Relaxed structures from a DFT study of these cases:
- a layer of atomic N on the Ni/Si-terminated NiSi(111) surface; axes b < a < c, 10.4 N atoms/nm²
- subsurface interstitial N under the Ni/Si-terminated NiSi(111) surface; axes b < a < c
- inward diffusion of N at the Ni/Si-terminated NiSi(111) surface; axes b < a < c
- outward diffusion of N at the Ni/Si-terminated NiSi(111) surface; axes b < a < c
- the transition state for diffusion of N into the Ni/Si-terminated NiSi(111) surface; axes b < a < c

They can include metastable forms, forms that only their symmetry keeps from distorting, and reference structures, such as a clean host or a free molecule. Many lattices were held, and may come from another functional. Learned potentials proposed many of the starting structures, and made any amorphous part.

A slab (8 N, 36 Ni and 40 Si atoms), relaxed in rev-vdW-DF2 with the first 26 atoms held:
84
Lattice="10.154 0 0 -0.47 7.5943 0 0 0 24.3" pbc="T T F"
Si 8.977 0.833 5.5
Si 3.665 4.63 5.5
Ni 1.128 0.699 5.714
Ni 5.97 4.496 5.714
Si 5.958 2.223 5.849
Si 0.646 6.02 5.849
Si 3.379 1.497 5.925
Si 8.221 5.294 5.925
Ni 8.209 3.022 6.06
Ni 2.897 6.819 6.06
Si 0.36 2.887 6.274
Si 5.202 6.684 6.274
Ni 7.278 0.711 7.01
Ni 1.966 4.508 7.01
Ni 4.285 3.147 7.279
Ni 9.127 6.944 7.279
Si 1.049 0.97 8.015
Si 5.891 4.768 8.015
Ni 3.354 0.836 8.229
Ni 8.196 4.633 8.229
Si 5.605 1.635 8.44
Si 8.184 2.361 8.365
Si 0.293 5.432 8.44
Si 2.872 6.158 8.365
Ni 0.281 3.159 8.575
Ni 5.123 6.956 8.575
Si 2.588 3.025 8.759
Si 7.433 6.827 8.787
Ni 9.504 0.861 9.565
Ni 4.192 4.654 9.558
Ni 6.517 3.287 9.82
Ni 1.189 7.089 9.803
Si 3.272 1.122 10.515
Si 8.09 4.954 10.512
Ni 0.256 4.824 10.725
Ni 5.567 0.994 10.758
Si 0.217 2.565 10.852
Si 5.094 6.314 10.868
Si 7.797 1.76 11.023
Si 2.494 5.575 11.028
Ni 2.497 3.317 11.055
Ni 7.32 7.096 11.126
Si 4.803 3.163 11.33
Si 9.627 6.976 11.343
Ni 1.533 1.028 11.953
Ni 6.409 4.79 12.054
Ni 8.665 3.487 12.247
Ni 3.398 7.239 12.323
Si 0.143 5.124 13.022
Si 5.495 1.3 13.088
Si 9.99 1.93 13.308
Si 2.411 2.701 13.333
Si 4.693 5.617 13.328
Ni 7.786 1.178 13.372
Ni 2.466 5.02 13.46
Si 7.167 6.494 13.531
Ni 4.671 3.388 13.648
Si 1.613 7.184 13.733
Ni 9.43 7.238 13.668
Si 7.018 3.304 13.896
Ni 3.638 1.17 14.457
Ni 8.578 4.898 14.458
Ni 0.715 3.585 14.579
Ni 5.232 7.273 14.643
Ni 9.702 1.427 15.462
Ni 4.413 4.951 15.609
Ni 0.787 7.354 15.803
Si 1.752 2.021 16.004
Si 4.757 2.787 16.055
Ni 6.819 4.138 16.113
Si 2.271 5 16.139
Si 8.857 6.691 16.125
N 8.627 4.976 16.516
N 4.662 6.867 16.536
Si 3.152 7.578 16.493
Si 9.646 3.612 16.566
Si 6.184 6.161 16.555
Si 7.671 1.425 16.678
N 3.419 1.742 16.667
N 6.232 2.245 16.678
N 1.267 3.665 16.7
N 7.406 7.305 16.944
N 1.964 6.46 17.009
N 9.06 2.193 17.24

A slab (8 N, 36 Ni and 40 Si atoms), relaxed in rev-vdW-DF2 with the first 26 atoms held:
84
Lattice="10.154 0 0 -0.47 7.5943 0 0 0 24.3" pbc="T T F"
Si 8.977 0.833 5.5
Si 3.665 4.63 5.5
Ni 1.128 0.699 5.714
Ni 5.97 4.496 5.714
Si 5.958 2.223 5.849
Si 0.646 6.02 5.849
Si 3.379 1.497 5.925
Si 8.221 5.294 5.925
Ni 8.209 3.022 6.06
Ni 2.897 6.819 6.06
Si 0.36 2.887 6.274
Si 5.202 6.684 6.274
Ni 7.278 0.711 7.01
Ni 1.966 4.508 7.01
Ni 4.285 3.147 7.279
Ni 9.127 6.944 7.279
Si 1.049 0.97 8.015
Si 5.891 4.768 8.015
Ni 3.354 0.836 8.229
Ni 8.196 4.633 8.229
Si 5.605 1.635 8.44
Si 8.184 2.361 8.365
Si 0.293 5.432 8.44
Si 2.872 6.158 8.365
Ni 0.281 3.159 8.575
Ni 5.123 6.956 8.575
Si 2.583 3.014 8.729
Si 7.432 6.821 8.804
Ni 4.199 4.658 9.539
Ni 9.49 0.865 9.552
Ni 6.495 3.291 9.824
Ni 1.174 7.098 9.792
Si 3.242 1.137 10.512
Si 8.058 4.915 10.562
Ni 5.539 0.996 10.737
Ni 0.216 4.791 10.709
Si 0.19 2.523 10.917
Si 2.481 5.568 10.914
Si 5.088 6.298 10.899
Si 7.795 1.776 11.011
Ni 2.449 3.308 10.99
Ni 7.321 7.093 11.144
Si 4.776 3.231 11.342
Si 9.635 6.988 11.332
Ni 1.567 1.003 12.046
Ni 6.385 4.812 12.121
Ni 3.369 7.212 12.248
Ni 8.619 3.444 12.383
Si 5.367 1.334 13.001
Si 0.141 5.067 12.994
Si 2.59 2.732 13.227
Ni 2.54 4.987 13.218
Ni 7.765 1.059 13.255
Si 9.968 1.893 13.418
Si 4.737 5.773 13.506
Si 7.321 6.413 13.533
Ni 4.76 3.495 13.668
Ni 9.554 7.214 13.654
Si 1.645 7.004 13.783
Si 7.012 3.312 14.274
Ni 3.549 1.089 14.351
Ni 0.909 3.57 14.466
Ni 8.7 4.9 14.576
Ni 5.54 7.551 14.716
N 7.263 1.701 14.998
Ni 0.46 1.281 15.547
Ni 4.857 5.058 15.824
Si 2.6 5.254 15.79
Ni 1.62 7.288 16.012
Si 2.412 2.195 16.184
Si 4.16 0.334 16.449
Si 9.429 6.848 16.357
Si -0.077 3.801 16.452
N 1.717 3.844 16.477
Si 7.974 1.655 16.636
Ni 7.217 4.38 16.571
Si 6.645 6.429 16.568
N 9.088 5.16 16.673
N 5.057 6.991 16.729
N 9.546 2.282 16.848
Si 5.278 3.131 16.899
N 7.886 7.544 16.927
N 3.95 2.011 17.086
N 6.755 2.54 17.436

A slab (8 N, 36 Ni and 40 Si atoms), relaxed in rev-vdW-DF2 with the first 26 atoms held:
84
Lattice="10.154 0 0 -0.47 7.5943 0 0 0 24.3" pbc="T T F"
Si 8.977 0.833 5.5
Si 3.665 4.63 5.5
Ni 1.128 0.699 5.714
Ni 5.97 4.496 5.714
Si 5.958 2.223 5.849
Si 0.646 6.02 5.849
Si 3.379 1.497 5.925
Si 8.221 5.294 5.925
Ni 8.209 3.022 6.06
Ni 2.897 6.819 6.06
Si 0.36 2.887 6.274
Si 5.202 6.684 6.274
Ni 7.278 0.711 7.01
Ni 1.966 4.508 7.01
Ni 4.285 3.147 7.279
Ni 9.127 6.944 7.279
Si 1.049 0.97 8.015
Si 5.891 4.768 8.015
Ni 3.354 0.836 8.229
Ni 8.196 4.633 8.229
Si 5.605 1.635 8.44
Si 8.184 2.361 8.365
Si 0.293 5.432 8.44
Si 2.872 6.158 8.365
Ni 0.281 3.159 8.575
Ni 5.123 6.956 8.575
Si 2.584 2.999 8.716
Si 7.428 6.814 8.739
Ni 9.514 0.873 9.547
Ni 4.182 4.665 9.564
Ni 6.436 3.286 9.82
Ni 1.172 7.087 9.801
Si 3.283 1.102 10.541
Si 8.036 4.958 10.514
Ni 0.205 4.834 10.738
Si 7.817 1.818 10.878
Si 0.173 2.581 10.878
Ni 2.436 3.321 10.941
Si 5.019 6.344 10.899
Ni 5.582 1.049 10.965
Ni 7.282 7.115 10.999
Si 2.452 5.577 11.066
Si 9.591 6.987 11.34
Si 4.72 3.159 11.403
Ni 1.48 1.043 11.956
Ni 6.315 4.786 12.03
Ni 8.616 3.511 12.281
Ni 3.385 7.25 12.315
Ni 7.723 1.115 12.983
Si 2.339 2.88 13.143
Si 0.172 5.113 13.072
Si 7.256 6.52 13.267
Si 9.882 1.919 13.359
Ni 2.457 5.169 13.532
Si 5.168 1.353 13.561
Si 4.826 5.775 13.551
Ni 4.488 3.539 13.662
Ni 9.464 7.232 13.686
Si 1.607 7.347 13.821
Si 6.856 3.506 13.952
Ni 8.514 4.959 14.418
N 6.704 1.787 14.46
Ni 0.782 3.509 14.655
Ni 3.788 7.294 14.773
Ni 2.914 1.714 14.918
Ni 10.002 1.323 15.552
Ni 4.002 4.99 15.731
Ni 0.884 7.26 16.016
Ni 6.461 4.408 16.133
Si 1.831 5.221 16.058
Si 8.602 6.879 16.053
Si 7.159 1.669 16.21
Si 5.728 6.453 16.175
Si 9.291 3.845 16.35
N 6.997 7.559 16.423
N 8.269 5.207 16.491
N 8.682 2.32 16.558
Si 1.482 2.207 16.693
Si 4.4 3.092 16.668
N 4.213 7.006 16.724
N 0.856 3.899 16.813
Si 3.227 0.24 16.931
N 5.939 2.544 16.965
N 3.151 2.003 17.312

A slab (8 N, 36 Ni and 40 Si atoms), relaxed in rev-vdW-DF2 with the first 26 atoms held:
84
Lattice="10.154 0 0 -0.47 7.5943 0 0 0 24.3" pbc="T T F"
Si 8.977 0.833 5.5
Si 3.665 4.63 5.5
Ni 1.128 0.699 5.714
Ni 5.97 4.496 5.714
Si 5.958 2.223 5.849
Si 0.646 6.02 5.849
Si 3.379 1.497 5.925
Si 8.221 5.294 5.925
Ni 8.209 3.022 6.06
Ni 2.897 6.819 6.06
Si 0.36 2.887 6.274
Si 5.202 6.684 6.274
Ni 7.278 0.711 7.01
Ni 1.966 4.508 7.01
Ni 4.285 3.147 7.279
Ni 9.127 6.944 7.279
Si 1.049 0.97 8.015
Si 5.891 4.768 8.015
Ni 3.354 0.836 8.229
Ni 8.196 4.633 8.229
Si 5.605 1.635 8.44
Si 8.184 2.361 8.365
Si 0.293 5.432 8.44
Si 2.872 6.158 8.365
Ni 0.281 3.159 8.575
Ni 5.123 6.956 8.575
Si 2.58 3.009 8.73
Si 7.431 6.826 8.795
Ni 4.192 4.646 9.533
Ni 9.492 0.856 9.56
Ni 6.493 3.295 9.823
Ni 1.177 7.098 9.795
Si 3.246 1.14 10.512
Si 8.059 4.936 10.544
Ni 0.213 4.802 10.707
Ni 5.549 0.996 10.756
Si 0.189 2.525 10.909
Si 2.482 5.558 10.916
Si 5.114 6.291 10.866
Si 7.79 1.762 10.997
Ni 2.433 3.302 10.996
Ni 7.318 7.091 11.141
Si 4.769 3.209 11.333
Si 9.63 6.993 11.351
Ni 1.545 1.004 12.026
Ni 6.421 4.808 12.139
Ni 3.385 7.206 12.232
Ni 8.653 3.446 12.303
Si 0.11 5.083 12.994
Si 5.434 1.319 13.05
Ni 2.466 4.97 13.224
Ni 7.718 1.206 13.317
Si 2.447 2.711 13.277
Si 4.686 5.7 13.365
Si 9.953 1.924 13.472
Ni 4.613 3.462 13.618
Si 7.247 6.517 13.572
Si 1.623 7.025 13.698
Ni 9.509 7.26 13.72
Si 7.043 3.321 14
Ni 3.543 1.069 14.308
Ni 8.659 4.947 14.532
Ni 0.813 3.605 14.555
Ni 5.332 7.373 14.681
N 5.758 3.456 15.277
Ni 0.177 1.346 15.67
Ni 4.765 5.034 15.835
Si 2.455 5.228 15.771
Ni 1.447 7.298 15.914
Si 2.278 2.142 16.101
Si 9.365 6.756 16.287
Si 4.001 0.241 16.398
Ni 7.189 4.352 16.385
Si 6.549 6.449 16.387
N 1.633 3.82 16.526
Si -0.154 3.723 16.571
N 8.971 5.083 16.696
N 4.91 6.884 16.687
Si 5.242 2.905 16.856
N 3.826 1.92 17.018
N 7.805 7.473 16.977
Si 8.057 1.567 17.245
N 9.549 2.285 17.292
N 6.664 2.363 17.568

A slab (8 N, 36 Ni and 40 Si atoms), relaxed in rev-vdW-DF2 with the first 26 atoms held:
84
Lattice="10.154 0 0 -0.47 7.5943 0 0 0 24.3" pbc="T T F"
Si 8.977 0.833 5.5
Si 3.665 4.63 5.5
Ni 1.128 0.699 5.714
Ni 5.97 4.496 5.714
Si 5.958 2.223 5.849
Si 0.646 6.02 5.849
Si 3.379 1.497 5.925
Si 8.221 5.294 5.925
Ni 8.209 3.022 6.06
Ni 2.897 6.819 6.06
Si 0.36 2.887 6.274
Si 5.202 6.684 6.274
Ni 7.278 0.711 7.01
Ni 1.966 4.508 7.01
Ni 4.285 3.147 7.279
Ni 9.127 6.944 7.279
Si 1.049 0.97 8.015
Si 5.891 4.768 8.015
Ni 3.354 0.836 8.229
Ni 8.196 4.633 8.229
Si 5.605 1.635 8.44
Si 8.184 2.361 8.365
Si 0.293 5.432 8.44
Si 2.872 6.158 8.365
Ni 0.281 3.159 8.575
Ni 5.123 6.956 8.575
Si 2.583 3.011 8.729
Si 7.433 6.825 8.792
Ni 9.499 0.864 9.566
Ni 4.194 4.658 9.55
Ni 6.493 3.296 9.822
Ni 1.172 7.094 9.79
Si 3.25 1.128 10.515
Si 8.069 4.934 10.543
Ni 0.23 4.807 10.725
Ni 5.556 0.996 10.754
Si 0.186 2.538 10.91
Si 2.492 5.585 10.943
Si 5.099 6.31 10.872
Si 7.791 1.771 11.002
Ni 2.443 3.314 10.989
Ni 7.317 7.092 11.124
Si 4.772 3.19 11.335
Si 9.621 6.982 11.346
Ni 1.517 1.003 11.989
Ni 6.404 4.823 12.116
Ni 8.671 3.463 12.308
Ni 3.406 7.233 12.286
Si 0.155 5.072 13.018
Si 5.511 1.284 13.061
Si 2.473 2.682 13.21
Ni 2.487 4.99 13.243
Ni 7.795 1.187 13.284
Si 4.71 5.694 13.424
Si 9.983 1.952 13.519
Si 7.288 6.513 13.547
Ni 4.704 3.427 13.628
Ni 9.551 7.251 13.689
Si 1.665 7.102 13.754
Si 7.052 3.356 13.966
Ni 3.647 1.107 14.418
Ni 8.688 4.934 14.529
Ni 0.947 3.605 14.605
Ni 5.41 7.362 14.724
N 4.227 3.069 15.519
Ni 0.35 1.324 15.652
Ni 4.652 4.922 15.746
Si 2.409 5.251 15.76
Ni 1.568 7.313 16.007
Si 9.519 6.534 16.218
Si 2.766 2.271 16.319
Ni 7.17 4.033 16.289
Si 6.683 6.174 16.293
N 9.137 4.816 16.548
Si 4.136 0.082 16.613
N 5.052 6.669 16.626
N 6.929 2.071 16.7
Si 0.041 3.493 16.707
N 1.789 3.775 16.65
Si 5.356 2.643 16.789
Si 8.382 1.289 16.87
N 7.973 7.176 16.912
N 4.077 1.62 17.509
N 9.746 2.065 17.462

A slab (8 N, 36 Ni and 40 Si atoms), relaxed in rev-vdW-DF2 with the first 26 atoms held:
84
Lattice="10.154 0 0 -0.47 7.5943 0 0 0 24.3" pbc="T T F"
Si 8.977 0.833 5.5
Si 3.665 4.63 5.5
Ni 1.128 0.699 5.714
Ni 5.97 4.496 5.714
Si 5.958 2.223 5.849
Si 0.646 6.02 5.849
Si 3.379 1.497 5.925
Si 8.221 5.294 5.925
Ni 8.209 3.022 6.06
Ni 2.897 6.819 6.06
Si 0.36 2.887 6.274
Si 5.202 6.684 6.274
Ni 7.278 0.711 7.01
Ni 1.966 4.508 7.01
Ni 4.285 3.147 7.279
Ni 9.127 6.944 7.279
Si 1.049 0.97 8.015
Si 5.891 4.768 8.015
Ni 3.354 0.836 8.229
Ni 8.196 4.633 8.229
Si 5.605 1.635 8.44
Si 8.184 2.361 8.365
Si 0.293 5.432 8.44
Si 2.872 6.158 8.365
Ni 0.281 3.159 8.575
Ni 5.123 6.956 8.575
Si 2.59 3.034 8.763
Si 7.428 6.816 8.781
Ni 9.509 0.844 9.544
Ni 4.188 4.673 9.589
Ni 6.489 3.317 9.807
Ni 1.178 7.083 9.812
Si 3.248 1.127 10.515
Si 8.044 4.953 10.534
Ni 5.558 1.001 10.686
Ni 0.222 4.799 10.721
Si 7.822 1.788 10.882
Si 0.255 2.528 10.853
Si 5.042 6.321 10.96
Ni 2.489 3.311 11.064
Si 2.453 5.563 11.053
Ni 7.282 7.089 11.105
Si 9.621 6.969 11.338
Si 4.804 3.237 11.372
Ni 1.553 0.997 12.014
Ni 8.711 3.48 12.229
Ni 6.388 4.845 12.165
Ni 3.328 7.223 12.363
Si 5.327 1.315 12.882
Si 0.152 5.09 13.038
Ni 7.831 1.201 13.051
Si 9.973 1.843 13.32
Si 2.407 2.743 13.343
Ni 2.456 5.015 13.536
Si 7.284 6.56 13.51
Si 4.681 5.801 13.58
Ni 9.49 7.196 13.648
Ni 4.725 3.481 13.748
Si 7.073 3.263 13.839
Si 1.621 7.175 13.91
Ni 3.665 1.213 14.412
Ni 8.544 4.868 14.465
Ni 0.602 3.448 14.601
N 5.836 6.878 14.56
Ni 6.24 1.387 14.883
Ni 9.568 1.208 15.515
Ni 4.022 4.859 15.788
Ni 6.517 4.119 15.998
Si 1.776 5.033 15.959
Ni 0.706 7.065 16.027
Si 1.507 1.905 16.107
Si 4.608 2.752 16.145
Si 5.802 6.267 16.243
N 3.237 1.684 16.495
Si 9.38 3.451 16.55
N 8.303 4.775 16.52
Si 8.708 6.484 16.465
Si 2.82 7.488 16.461
N 0.993 3.588 16.707
N 5.998 2.022 16.834
N 4.197 6.59 16.78
Si 7.478 1.25 16.896
N 7.127 7.119 17.029
N 8.889 2.034 17.298

A slab (8 N, 36 Ni and 40 Si atoms), relaxed in rev-vdW-DF2 with the first 26 atoms held:
84
Lattice="10.154 0 0 -0.47 7.5943 0 0 0 24.3" pbc="T T F"
Si 8.977 0.833 5.5
Si 3.665 4.63 5.5
Ni 1.128 0.699 5.714
Ni 5.97 4.496 5.714
Si 5.958 2.223 5.849
Si 0.646 6.02 5.849
Si 3.379 1.497 5.925
Si 8.221 5.294 5.925
Ni 8.209 3.022 6.06
Ni 2.897 6.819 6.06
Si 0.36 2.887 6.274
Si 5.202 6.684 6.274
Ni 7.278 0.711 7.01
Ni 1.966 4.508 7.01
Ni 4.285 3.147 7.279
Ni 9.127 6.944 7.279
Si 1.049 0.97 8.015
Si 5.891 4.768 8.015
Ni 3.354 0.836 8.229
Ni 8.196 4.633 8.229
Si 5.605 1.635 8.44
Si 8.184 2.361 8.365
Si 0.293 5.432 8.44
Si 2.872 6.158 8.365
Ni 0.281 3.159 8.575
Ni 5.123 6.956 8.575
Si 7.426 6.803 8.711
Si 2.589 3.027 8.757
Ni 9.502 0.877 9.565
Ni 4.187 4.659 9.556
Ni 6.5 3.302 9.841
Ni 1.167 7.095 9.81
Si 3.249 1.14 10.512
Si 8.06 4.941 10.524
Ni 0.208 4.835 10.749
Ni 5.542 1.021 10.783
Si 0.178 2.574 10.872
Si 5.056 6.33 10.898
Ni 7.285 7.096 10.947
Si 2.469 5.57 10.973
Si 7.778 1.757 11.05
Ni 2.478 3.321 11.055
Si 4.796 3.213 11.348
Si 9.576 7.013 11.371
Ni 1.507 1.025 11.956
Ni 6.395 4.904 12.139
Ni 8.627 3.472 12.307
Ni 3.345 7.23 12.289
Si 5.352 1.244 13.095
Si 0.089 5.129 13.05
Si 7.346 6.786 13.235
Si 2.346 2.733 13.319
Ni 2.434 4.987 13.334
Si -0.073 1.951 13.359
Si 4.63 5.628 13.429
Ni 4.632 3.368 13.692
Si 1.637 7.145 13.757
Ni 9.526 7.283 13.771
N 6.655 0.367 13.891
Si 6.894 3.552 13.987
Ni 8.026 1.64 14.098
Ni 8.46 5.081 14.449
Ni 3.494 1.242 14.467
Ni 0.695 3.611 14.637
Ni 4.787 7.246 14.94
Ni 9.946 1.392 15.633
Ni 4.278 4.978 15.702
Si 2.04 5.216 15.863
Ni 1.005 7.284 15.913
Si 4.694 2.852 16.165
Ni 6.738 4.262 16.238
Si 8.872 6.774 16.204
Si 1.784 2.138 16.274
Si 7.657 1.549 16.518
N 8.543 5.069 16.538
Si 3.498 0.165 16.585
Si 9.577 3.722 16.589
Si 6.05 6.29 16.589
N 6.198 2.34 16.718
N 1.197 3.848 16.682
N 4.387 6.746 16.823
N 7.322 7.423 16.843
N 3.406 1.921 16.972
N 9.016 2.286 17.22

A slab (8 N, 36 Ni and 40 Si atoms), relaxed in rev-vdW-DF2 with the first 26 atoms held:
84
Lattice="10.154 0 0 -0.47 7.5943 0 0 0 24.3" pbc="T T F"
Si 8.977 0.833 5.5
Si 3.665 4.63 5.5
Ni 1.128 0.699 5.714
Ni 5.97 4.496 5.714
Si 5.958 2.223 5.849
Si 0.646 6.02 5.849
Si 3.379 1.497 5.925
Si 8.221 5.294 5.925
Ni 8.209 3.022 6.06
Ni 2.897 6.819 6.06
Si 0.36 2.887 6.274
Si 5.202 6.684 6.274
Ni 7.278 0.711 7.01
Ni 1.966 4.508 7.01
Ni 4.285 3.147 7.279
Ni 9.127 6.944 7.279
Si 1.049 0.97 8.015
Si 5.891 4.768 8.015
Ni 3.354 0.836 8.229
Ni 8.196 4.633 8.229
Si 5.605 1.635 8.44
Si 8.184 2.361 8.365
Si 0.293 5.432 8.44
Si 2.872 6.158 8.365
Ni 0.281 3.159 8.575
Ni 5.123 6.956 8.575
Si 2.587 3.011 8.749
Si 7.426 6.817 8.801
Ni 9.495 0.861 9.517
Ni 4.181 4.662 9.558
Ni 6.467 3.294 9.808
Ni 1.2 7.102 9.786
Si 3.284 1.11 10.549
Si 8.029 4.929 10.546
Ni 0.208 4.767 10.679
Ni 5.586 1.009 10.899
Si 7.832 1.794 10.895
Si 0.232 2.506 10.867
Si 5.046 6.331 10.896
Ni 2.451 3.317 11.026
Si 2.46 5.579 10.996
Ni 7.29 7.097 11.145
Si 9.611 6.948 11.196
Si 4.764 3.188 11.341
Ni 1.556 0.993 12.039
Ni 6.338 4.857 12.134
Ni 8.654 3.475 12.309
Ni 3.347 7.201 12.378
Si 0.021 5.127 12.97
Ni 7.717 1.289 13.102
Si 5.381 1.196 13.27
Si 2.233 2.795 13.294
Ni 2.326 5.003 13.306
Si 9.939 1.831 13.364
Si 4.565 5.512 13.392
Ni 9.367 7.191 13.377
Si 7.133 6.62 13.617
Ni 4.603 3.326 13.683
Si 6.93 3.385 13.853
Si 1.467 7.082 13.863
Ni 3.361 1.227 14.303
N 6.666 0.377 14.53
Ni 0.477 3.598 14.544
Ni 8.451 5.022 14.547
Ni 4.463 7.068 14.873
Ni 9.573 0.809 15.413
Ni 3.835 4.802 15.67
Si 4.247 2.686 16.044
Ni 6.293 4.021 16.009
Ni 0.5 6.735 15.964
Si 1.179 1.824 16.109
Si 1.67 4.804 16.183
Si 6.96 1.089 16.254
Si 9.047 3.437 16.269
Si 2.547 7.423 16.272
N 2.881 1.599 16.436
N 8.426 1.907 16.444
N 8.019 4.743 16.636
Si 8.409 6.442 16.646
N 5.689 2.104 16.664
N 0.636 3.418 16.71
Si 5.546 5.958 16.783
N 3.98 6.662 16.763
N 6.812 7.124 17.037

A slab (8 N, 36 Ni and 40 Si atoms), relaxed in rev-vdW-DF2 with the first 26 atoms held:
84
Lattice="10.154 0 0 -0.47 7.5943 0 0 0 24.3" pbc="T T F"
Si 8.977 0.833 5.5
Si 3.665 4.63 5.5
Ni 1.128 0.699 5.714
Ni 5.97 4.496 5.714
Si 5.958 2.223 5.849
Si 0.646 6.02 5.849
Si 3.379 1.497 5.925
Si 8.221 5.294 5.925
Ni 8.209 3.022 6.06
Ni 2.897 6.819 6.06
Si 0.36 2.887 6.274
Si 5.202 6.684 6.274
Ni 7.278 0.711 7.01
Ni 1.966 4.508 7.01
Ni 4.285 3.147 7.279
Ni 9.127 6.944 7.279
Si 1.049 0.97 8.015
Si 5.891 4.768 8.015
Ni 3.354 0.836 8.229
Ni 8.196 4.633 8.229
Si 5.605 1.635 8.44
Si 8.184 2.361 8.365
Si 0.293 5.432 8.44
Si 2.872 6.158 8.365
Ni 0.281 3.159 8.575
Ni 5.123 6.956 8.575
Si 2.583 3.008 8.758
Si 7.438 6.836 8.787
Ni 4.174 4.644 9.529
Ni 9.504 0.893 9.623
Ni 6.498 3.315 9.784
Ni 1.199 7.093 9.814
Si 3.279 1.118 10.526
Si 8.121 4.959 10.532
Ni 5.522 0.995 10.714
Ni 0.287 4.844 10.732
Si 0.284 2.572 10.926
Si 5.081 6.258 10.856
Si 7.934 2.03 10.979
Ni 2.505 3.328 11.056
Si 2.508 5.596 11.051
Ni 7.312 7.058 11.105
Si 4.8 3.199 11.314
Si 9.652 6.978 11.37
Ni 1.589 1.014 12.024
N 7.087 1.001 12.092
Ni 6.481 4.759 12.091
Ni 8.841 3.593 12.37
Ni 3.468 7.246 12.351
Si 0.297 5.155 13.076
Si 5.677 1.284 13.161
Si 2.505 2.737 13.321
Si 4.811 5.66 13.345
Si 10.03 1.901 13.422
Ni 2.59 5.026 13.455
Ni 4.859 3.41 13.627
Si 7.295 6.407 13.694
Ni 9.581 7.22 13.664
Si 1.728 7.221 13.88
Ni 7.906 1.139 14.048
Si 7.196 3.402 14.03
Ni 3.8 1.256 14.373
Ni 0.824 3.541 14.622
Ni 8.791 4.936 14.634
Ni 5.316 7.279 14.735
Ni 9.975 1.173 15.592
Ni 4.388 5.031 15.605
Si 2.14 5.089 15.941
Si 4.843 2.889 16.026
Ni 1.036 7.099 16.05
Si 1.778 2.046 16.161
Ni 6.852 4.224 16.217
Si 3.598 0.056 16.349
Si 7.663 1.436 16.444
N 3.495 1.832 16.507
Si 9.652 3.655 16.553
Si 6.187 6.241 16.638
N 4.574 6.814 16.613
N 6.26 2.333 16.746
N 1.279 3.71 16.732
N 8.611 5 16.713
Si 8.999 6.706 16.675
N 9.073 2.181 17.057
N 7.404 7.37 17.094

A slab (8 N, 36 Ni and 40 Si atoms), relaxed in rev-vdW-DF2 with the first 26 atoms held:
84
Lattice="10.154 0 0 -0.47 7.5943 0 0 0 24.3" pbc="T T F"
Si 8.977 0.833 5.5
Si 3.665 4.63 5.5
Ni 1.128 0.699 5.714
Ni 5.97 4.496 5.714
Si 5.958 2.223 5.849
Si 0.646 6.02 5.849
Si 3.379 1.497 5.925
Si 8.221 5.294 5.925
Ni 8.209 3.022 6.06
Ni 2.897 6.819 6.06
Si 0.36 2.887 6.274
Si 5.202 6.684 6.274
Ni 7.278 0.711 7.01
Ni 1.966 4.508 7.01
Ni 4.285 3.147 7.279
Ni 9.127 6.944 7.279
Si 1.049 0.97 8.015
Si 5.891 4.768 8.015
Ni 3.354 0.836 8.229
Ni 8.196 4.633 8.229
Si 5.605 1.635 8.44
Si 8.184 2.361 8.365
Si 0.293 5.432 8.44
Si 2.872 6.158 8.365
Ni 0.281 3.159 8.575
Ni 5.123 6.956 8.575
Si 2.579 2.995 8.746
Si 7.417 6.81 8.752
Ni 9.475 0.845 9.531
Ni 4.2 4.64 9.539
Ni 6.479 3.309 9.811
Ni 1.151 7.096 9.785
Si 8.12 4.963 10.483
Si 3.218 1.055 10.591
Ni 0.248 4.79 10.759
Si 2.497 5.53 10.845
Ni 5.499 1.02 10.931
Si 7.758 1.756 10.884
Si 0.161 2.507 10.914
Si 5.057 6.312 10.911
Ni 2.423 3.234 11.018
Ni 7.266 7.119 11.057
Si 4.719 3.191 11.29
Si 9.573 6.999 11.327
Ni 6.548 4.985 12.025
Ni 1.468 0.961 12.053
Ni 8.512 3.395 12.233
Ni 3.318 7.011 12.373
N 5.165 3.927 12.884
Ni 1.995 4.855 12.939
Si -0.256 5.063 13.005
Ni 7.501 1.213 13.128
Si 5.211 1.073 13.27
Si 9.766 1.847 13.404
Si 2.295 2.673 13.367
Si 6.837 6.601 13.588
Si 4.089 5.149 13.699
Si 1.338 6.887 13.673
Ni 9.179 7.198 13.688
Si 6.715 3.268 13.85
Ni 3.178 0.891 14.431
Ni 8.204 4.891 14.411
Ni 4.467 2.927 14.494
Ni 0.516 3.542 14.546
Ni 4.819 6.991 14.724
Ni 9.897 1.241 15.615
Si 2.005 5.073 15.928
Ni 1.011 7.136 15.9
Ni 4.234 4.83 16.034
Si 1.877 1.946 16.201
Ni 6.651 4.021 16.157
Si 8.922 6.555 16.164
N 8.518 4.835 16.445
Si 9.558 3.482 16.528
Si 6.082 6.132 16.474
Si 3.55 0.053 16.571
N 1.185 3.628 16.582
Si 4.669 2.696 16.718
N 4.49 6.724 16.785
N 7.375 7.214 16.897
Si 7.626 1.322 17.051
N 6.206 2.131 17.124
N 3.336 1.685 17.28
N 9.088 2.075 17.304
